Relaxed structures: P4/nmm LaCuOS(001) on Fd-3m Si(100)

1 cell of LaCuOS(001) on 1 of Si(100), with [100] along [011]; the film is strained by −3.1% and −3.1% in the plane and +3.4% along its normal. The learned potential PET-MAD placed the film on the substrate, for up to three pairs of terminations. DFT then relaxed up to 6 Å on each side of the interface, with the rest of the substrate held and the rest of the film rigid, and the same atoms of each slab alone.

The interface (6 Cu, 2 H, 6 La, 6 O, 6 S and 17 Si atoms), relaxed in r2SCAN+rVV10:
43
Lattice="3.8403 0 0 0 3.8403 0 0 0 64" pbc="T T F"
H 1.923 1.659 7.022
H 1.915 3.691 8.172
Si 1.92 2.223 8.396
Si 3.839 1.895 9.687
Si 0 3.818 11.043
Si 1.92 0.002 12.399
Si 1.92 1.92 13.754
Si 0 1.92 15.112
Si 0 0 16.469
Si 1.92 0 17.827
Si 1.92 1.92 19.185
Si 0 1.92 20.543
Si 0 0 21.9
Si 1.92 0 23.258
Si 1.92 1.92 24.616
Si 0.002 1.92 25.983
Si 0.006 3.839 27.344
Si 1.928 3.839 28.715
Si 1.904 1.918 30.056
Cu 3.825 1.914 31.426
S 3.811 3.834 32.562
La 1.9 1.912 34.237
O 3.82 1.912 35.56
O 1.9 3.832 35.57
La 3.821 3.832 36.876
S 1.902 1.911 38.557
Cu 3.822 1.913 39.966
Cu 1.901 3.831 39.966
S 3.821 3.832 41.377
La 1.901 1.911 43.028
O 3.821 1.912 44.344
O 1.901 3.831 44.342
La 3.821 3.832 45.66
S 1.902 1.911 47.311
Cu 3.822 1.913 48.719
Cu 1.901 3.831 48.72
S 3.821 3.832 50.13
La 1.901 1.913 51.754
O 3.822 1.914 53.07
O 1.901 3.834 53.08
La 3.821 3.834 54.376
S 1.907 1.916 56.13
Cu 1.89 3.837 56.999

The strained slab of P4/nmm LaCuOS(001) alone (6 Cu, 6 La, 6 O and 6 S atoms), relaxed in r2SCAN+rVV10:
24
Lattice="3.8403 0 0 0 3.8403 0 0 0 38.4" pbc="T T F"
Cu 3.828 1.908 6.51
S 3.831 3.828 7.359
La 1.91 1.908 9.134
O 3.831 1.909 10.445
O 1.911 3.829 10.461
La 3.831 3.829 11.768
S 1.91 1.909 13.419
Cu 3.83 1.911 14.827
Cu 1.909 3.829 14.828
S 3.829 3.83 16.238
La 1.909 1.909 17.889
O 3.829 1.91 19.206
O 1.909 3.829 19.204
La 3.829 3.83 20.521
S 1.91 1.909 22.172
Cu 3.83 1.911 23.581
Cu 1.909 3.829 23.581
S 3.829 3.83 24.991
La 1.908 1.911 26.616
O 3.829 1.912 27.932
O 1.909 3.833 27.942
La 3.829 3.832 29.238
S 1.915 1.913 30.991
Cu 1.898 3.835 31.86
